Relaxed structures: Cmcm ZrSi2(010) on Im-3m Ta(100)

4 cells of ZrSi2(010) on 5 of Ta(100), with [100] along [02-1]; the film is strained by +0.5% and +0.0% in the plane and +0.0% along its normal. The learned potential PET-MAD placed the film on the substrate, for up to three pairs of terminations. DFT then relaxed up to 6 Å on each side of the interface, with the rest of the substrate held and the rest of the film rigid, and the same atoms of each slab alone.

The interface (32 Si, 35 Ta and 16 Zr atoms), relaxed in r2SCAN+rVV10:
83
Lattice="3.294 6.588 0 -6.588 3.294 0 0 0 38.4" pbc="T T F"
Ta -3.3 3.293 7.346
Ta -0.006 3.293 7.346
Ta -3.3 6.587 7.346
Ta -0.006 6.587 7.346
Ta 3.288 6.587 7.346
Ta -1.651 1.644 8.786
Ta -4.945 4.938 8.786
Ta -1.651 4.938 8.786
Ta 1.643 4.938 8.786
Ta -1.651 8.232 8.786
Ta -3.296 3.292 10.453
Ta -0.002 3.292 10.453
Ta -3.296 6.586 10.453
Ta -0.002 6.586 10.453
Ta 3.292 6.586 10.453
Ta -1.647 1.647 12.131
Ta -4.941 4.941 12.131
Ta -1.647 4.941 12.131
Ta 1.647 4.941 12.131
Ta -1.647 8.235 12.131
Ta 0.001 0.001 13.765
Ta -3.292 3.298 13.76
Ta 0.003 3.301 13.764
Ta -3.299 6.592 13.768
Ta 0.008 6.592 13.767
Ta -1.627 1.616 15.399
Ta 1.649 4.946 15.423
Ta -4.957 4.982 15.399
Ta -1.611 4.961 15.395
Ta -1.68 8.225 15.395
Ta -3.292 3.299 16.856
Ta 0.077 3.286 17.162
Ta -0.012 6.516 17.158
Ta 3.221 6.606 17.161
Ta -3.279 6.67 17.158
Si -1.742 1.972 18.247
Si -4.842 4.626 18.248
Si -1.969 4.853 18.245
Si -1.321 8.333 18.246
Si 0.02 4.839 19.221
Si -4.833 6.628 19.204
Si 1.542 6.558 19.204
Si -3.313 8.345 19.219
Zr -3.292 3.299 20.546
Zr 0.002 1.653 20.612
Zr -1.645 6.594 20.608
Zr 1.649 4.946 21.24
Si -0.882 4.063 21.598
Si -4.085 5.708 21.585
Si 0.796 7.479 21.585
Si -2.408 9.125 21.598
Si 0.826 3.299 23.154
Si -2.468 4.946 23.154
Si 2.473 6.593 23.154
Si -0.821 8.24 23.154
Zr -1.645 2.476 23.95
Zr -4.939 4.123 23.95
Zr 0.002 5.77 23.95
Zr -3.292 7.417 23.95
Si 0.003 1.652 26.085
Si -3.291 3.299 26.085
Si -0.82 4.122 26.087
Si 1.65 4.946 26.085
Si -4.114 5.769 26.087
Si -1.644 6.593 26.085
Si 0.827 7.416 26.087
Si -2.467 9.063 26.087
Zr 0.823 3.297 28.197
Zr -2.471 4.944 28.197
Zr 2.47 6.591 28.197
Zr -0.824 8.238 28.197
Si -1.646 2.474 29.1
Si -4.94 4.121 29.1
Si 0.001 5.768 29.1
Si -3.293 7.415 29.1
Si -0.002 1.65 30.787
Si -3.296 3.297 30.787
Si 1.645 4.944 30.787
Si -1.649 6.591 30.787
Zr -0.825 4.122 31.123
Zr -4.119 5.769 31.123
Zr 0.822 7.416 31.123
Zr -2.472 9.063 31.123

The strained slab of Cmcm ZrSi2(010) alone (32 Si and 16 Zr atoms), relaxed in r2SCAN+rVV10:
48
Lattice="3.294 6.588 0 -6.588 3.294 0 0 0 25.6" pbc="T T F"
Si -1.529 2.409 6.566
Si 0.751 3.163 6.554
Si -5.071 4.179 6.567
Si -2.411 5.074 6.553
Si -0.129 5.827 6.567
Si 2.531 6.72 6.553
Si -3.177 7.35 6.566
Si -0.895 8.104 6.554
Zr -3.3 3.295 8.654
Zr 1.642 4.942 8.654
Zr -0.006 1.648 8.859
Zr -1.653 6.589 8.859
Si -0.829 4.118 9.493
Si -4.123 5.765 9.493
Si 0.818 7.412 9.493
Si -2.476 9.059 9.493
Si 0.818 3.295 11.049
Si -2.476 4.942 11.049
Si 2.465 6.589 11.049
Si -0.829 8.236 11.049
Zr -1.653 2.471 11.846
Zr -4.947 4.118 11.846
Zr -0.006 5.765 11.846
Zr -3.3 7.412 11.846
Si -0.005 1.647 13.981
Si -3.299 3.294 13.981
Si -0.827 4.118 13.983
Si 1.642 4.941 13.981
Si -4.121 5.764 13.983
Si -1.652 6.588 13.981
Si 0.82 7.412 13.983
Si -2.474 9.059 13.983
Zr 0.816 3.292 16.093
Zr -2.478 4.94 16.093
Zr 2.463 6.587 16.093
Zr -0.831 8.233 16.093
Si -1.654 2.469 16.996
Si -4.948 4.116 16.996
Si -0.007 5.763 16.996
Si -3.301 7.41 16.996
Si -0.01 1.645 18.682
Si -3.304 3.292 18.682
Si 1.637 4.939 18.682
Si -1.657 6.586 18.682
Zr -0.833 4.117 19.018
Zr -4.127 5.764 19.018
Zr 0.814 7.411 19.018
Zr -2.48 9.058 19.018

The interface (32 Si, 35 Ta and 16 Zr atoms), relaxed in r2SCAN+rVV10:
83
Lattice="3.294 6.588 0 -6.588 3.294 0 0 0 38.4" pbc="T T F"
Ta -3.3 3.293 6.837
Ta -0.006 3.293 6.837
Ta -3.3 6.587 6.837
Ta -0.006 6.587 6.837
Ta 3.288 6.587 6.837
Ta -1.651 1.644 8.277
Ta -4.945 4.938 8.277
Ta -1.651 4.938 8.277
Ta 1.643 4.938 8.277
Ta -1.651 8.232 8.277
Ta -3.296 3.292 9.943
Ta -0.002 3.292 9.943
Ta -3.296 6.586 9.943
Ta -0.002 6.586 9.943
Ta 3.292 6.586 9.943
Ta -1.647 1.647 11.621
Ta -4.941 4.941 11.621
Ta -1.647 4.941 11.621
Ta 1.647 4.941 11.621
Ta -1.647 8.235 11.621
Ta -3.305 3.282 13.283
Ta 0.012 3.31 13.283
Ta -3.256 6.581 13.282
Ta 0 6.59 13.296
Ta 3.257 6.598 13.282
Ta -4.942 4.943 14.847
Ta 1.689 4.922 14.899
Ta -1.69 8.259 14.899
Ta -1.673 1.761 14.965
Ta -1.622 4.832 14.964
Ta -0.001 6.591 16.441
Ta -0.134 0.101 16.531
Ta -3.164 6.491 16.53
Ta 0.354 3.239 16.674
Ta -3.651 3.356 16.674
Si -2.017 1.684 17.86
Si -1.278 4.911 17.862
Si -5.611 3.327 18.769
Si -4.277 6.564 18.769
Zr 1.613 5.784 19.277
Zr -1.619 7.401 19.276
Zr -0.045 2.43 19.517
Zr -3.254 4.167 19.517
Si -0.842 0.789 21.518
Si -4.117 2.45 21.52
Si 0.816 4.147 21.521
Si -2.459 5.808 21.518
Si -0.003 6.592 21.471
Si -3.297 8.239 21.472
Si -1.65 3.298 21.567
Si -4.944 4.945 21.578
Zr -2.474 1.651 23.689
Zr -5.768 3.298 23.689
Zr -0.827 4.945 23.689
Zr -4.121 6.592 23.689
Si -0.003 2.474 24.487
Si -3.297 4.121 24.487
Si 1.644 5.768 24.487
Si -1.65 7.415 24.487
Si -1.649 3.3 26.025
Si -4.943 4.947 26.025
Si -0.002 6.594 26.025
Si -3.296 8.241 26.025
Zr -0.826 0.829 26.821
Zr -4.12 2.476 26.821
Zr 0.821 4.123 26.821
Zr -2.473 5.77 26.821
Si -2.471 1.654 28.968
Si -0.003 2.478 28.97
Si -5.765 3.301 28.968
Si -3.297 4.125 28.97
Si -0.824 4.948 28.968
Si 1.644 5.772 28.97
Si -4.118 6.595 28.968
Si -1.65 7.419 28.97
Zr -1.653 3.298 31.082
Zr -4.947 4.945 31.082
Zr -0.006 6.592 31.082
Zr -3.3 8.239 31.082
Si -0.83 0.827 31.66
Si -4.124 2.474 31.66
Si 0.817 4.121 31.66
Si -2.477 5.768 31.66

The strained slab of Cmcm ZrSi2(010) alone (32 Si and 16 Zr atoms), relaxed in r2SCAN+rVV10:
48
Lattice="3.294 6.588 0 -6.588 3.294 0 0 0 25.92" pbc="T T F"
Si -2.477 1.651 6.636
Si -5.771 3.298 6.636
Si -0.83 4.945 6.636
Si -4.124 6.592 6.636
Zr -0.006 2.475 7.117
Zr -3.3 4.122 7.117
Zr 1.641 5.769 7.117
Zr -1.653 7.416 7.117
Si -0.83 0.828 9.239
Si -4.123 2.475 9.239
Si -1.653 3.298 9.246
Si 0.818 4.122 9.239
Si -4.947 4.945 9.246
Si -2.477 5.769 9.239
Si -0.006 6.592 9.246
Si -3.3 8.239 9.246
Zr -2.477 1.651 11.395
Zr -5.771 3.298 11.395
Zr -0.83 4.945 11.395
Zr -4.124 6.592 11.395
Si -0.006 2.475 12.192
Si -3.3 4.122 12.192
Si 1.641 5.769 12.192
Si -1.653 7.416 12.192
Si -1.652 3.3 13.73
Si -4.946 4.947 13.73
Si -0.005 6.594 13.73
Si -3.299 8.241 13.73
Zr -0.829 0.83 14.526
Zr -4.123 2.477 14.526
Zr 0.818 4.124 14.526
Zr -2.476 5.771 14.526
Si -2.474 1.654 16.673
Si -0.006 2.478 16.675
Si -5.768 3.301 16.673
Si -3.3 4.125 16.675
Si -0.827 4.948 16.673
Si 1.641 5.772 16.675
Si -4.121 6.595 16.673
Si -1.653 7.419 16.675
Zr -1.656 3.298 18.787
Zr -4.95 4.946 18.787
Zr -0.009 6.593 18.787
Zr -3.303 8.24 18.787
Si -0.833 0.827 19.365
Si -4.127 2.474 19.365
Si 0.814 4.121 19.365
Si -2.48 5.768 19.365

The interface (32 Si, 35 Ta and 16 Zr atoms), relaxed in r2SCAN+rVV10:
83
Lattice="3.294 6.588 0 -6.588 3.294 0 0 0 38.4" pbc="T T F"
Ta -3.3 3.293 6.984
Ta -0.006 3.293 6.984
Ta -3.3 6.587 6.984
Ta -0.006 6.587 6.984
Ta 3.288 6.587 6.984
Ta -1.651 1.644 8.424
Ta -4.945 4.938 8.424
Ta -1.651 4.938 8.424
Ta 1.643 4.938 8.424
Ta -1.651 8.232 8.424
Ta -3.296 3.292 10.091
Ta -0.002 3.292 10.091
Ta -3.296 6.586 10.091
Ta -0.002 6.586 10.091
Ta 3.292 6.586 10.091
Ta -1.647 1.647 11.768
Ta -4.941 4.941 11.768
Ta -1.647 4.941 11.768
Ta 1.647 4.941 11.768
Ta -1.647 8.235 11.768
Ta -6.561 3.317 13.442
Ta -3.287 3.321 13.418
Ta 0.023 3.34 13.405
Ta -3.303 6.609 13.438
Ta -0.006 6.636 13.416
Ta -1.523 1.761 15.03
Ta -1.673 4.964 14.996
Ta -4.884 4.863 15.145
Ta 1.645 5.093 15.055
Ta -1.766 8.337 15.149
Ta -0.096 6.798 16.451
Ta 0.162 3.502 16.591
Ta -3.489 6.568 16.617
Ta -3.081 3.06 16.824
Ta -0.096 0.233 16.947
Si -1.623 5.112 17.774
Zr -4.176 4.508 18.937
Zr -2.36 7.74 18.876
Zr 0.863 6.005 18.954
Zr -0.83 2.76 19.067
Si -3.265 1.977 19.535
Si -0.001 0.281 19.577
Si 1.689 3.624 19.657
Si -0.071 4.489 21.047
Si -3.116 6.027 20.967
Si -1.624 1.117 21.146
Si -4.918 2.792 21.103
Zr 0.884 2.002 21.947
Zr 2.49 5.209 21.945
Zr -2.46 3.59 21.987
Zr -0.785 6.93 21.991
Si 0.034 0.316 24.102
Si -3.261 1.963 24.102
Si -0.791 2.787 24.1
Si 1.68 3.611 24.102
Si -4.085 4.434 24.1
Si -1.613 5.258 24.102
Si 0.856 6.081 24.1
Si -2.438 7.728 24.1
Zr -1.616 1.139 26.239
Zr -4.91 2.786 26.239
Zr 0.031 4.433 26.239
Zr -3.263 6.08 26.239
Si 0.855 1.962 27.037
Si -2.439 3.609 27.037
Si 2.502 5.256 27.037
Si -0.792 6.903 27.037
Si -0.792 2.785 28.59
Si -4.086 4.432 28.59
Si 0.855 6.079 28.59
Si -2.439 7.727 28.59
Zr 0.031 0.314 29.331
Zr -3.263 1.961 29.331
Zr 1.678 3.608 29.331
Zr -1.616 5.255 29.331
Si -1.616 1.144 31.499
Si 0.863 1.959 31.5
Si -4.91 2.791 31.499
Si -2.431 3.606 31.5
Si 0.031 4.438 31.499
Si 2.51 5.253 31.5
Si -3.263 6.085 31.499
Si -0.784 6.9 31.5

The strained slab of Cmcm ZrSi2(010) alone (32 Si and 16 Zr atoms), relaxed in r2SCAN+rVV10:
48
Lattice="3.294 6.588 0 -6.588 3.294 0 0 0 26.88" pbc="T T F"
Si -1.631 5.322 6.643
Zr -0.845 2.969 7.67
Zr -3.985 4.539 7.67
Zr 0.723 6.105 7.67
Zr -2.416 7.675 7.67
Si 0.016 0.381 7.767
Si -3.278 2.028 8.352
Si 1.663 3.675 8.417
Si -1.545 1.162 9.719
Si -5.01 2.894 9.719
Si -0.121 4.567 9.728
Si -3.14 6.076 9.728
Zr 0.867 2.083 10.641
Zr 2.46 5.267 10.641
Zr -2.492 3.599 10.673
Zr -0.769 7.045 10.673
Si 0.018 0.381 12.793
Si -3.276 2.028 12.793
Si -0.807 2.852 12.791
Si 1.665 3.675 12.793
Si -4.101 4.499 12.791
Si -1.629 5.322 12.793
Si 0.84 6.146 12.791
Si -2.454 7.793 12.791
Zr -1.632 1.204 14.929
Zr -4.926 2.851 14.929
Zr 0.015 4.498 14.929
Zr -3.279 6.145 14.929
Si 0.839 2.027 15.727
Si -2.455 3.674 15.727
Si 2.486 5.321 15.727
Si -0.808 6.968 15.727
Si -0.808 2.85 17.281
Si -4.102 4.497 17.281
Si 0.839 6.144 17.281
Si -2.455 7.791 17.281
Zr 0.015 0.379 18.021
Zr -3.279 2.026 18.021
Zr 1.663 3.673 18.021
Zr -1.632 5.32 18.021
Si -1.632 1.209 20.189
Si 0.847 2.024 20.191
Si -4.926 2.856 20.189
Si -2.447 3.671 20.191
Si 0.015 4.503 20.189
Si 2.494 5.318 20.191
Si -3.279 6.15 20.189
Si -0.8 6.965 20.191
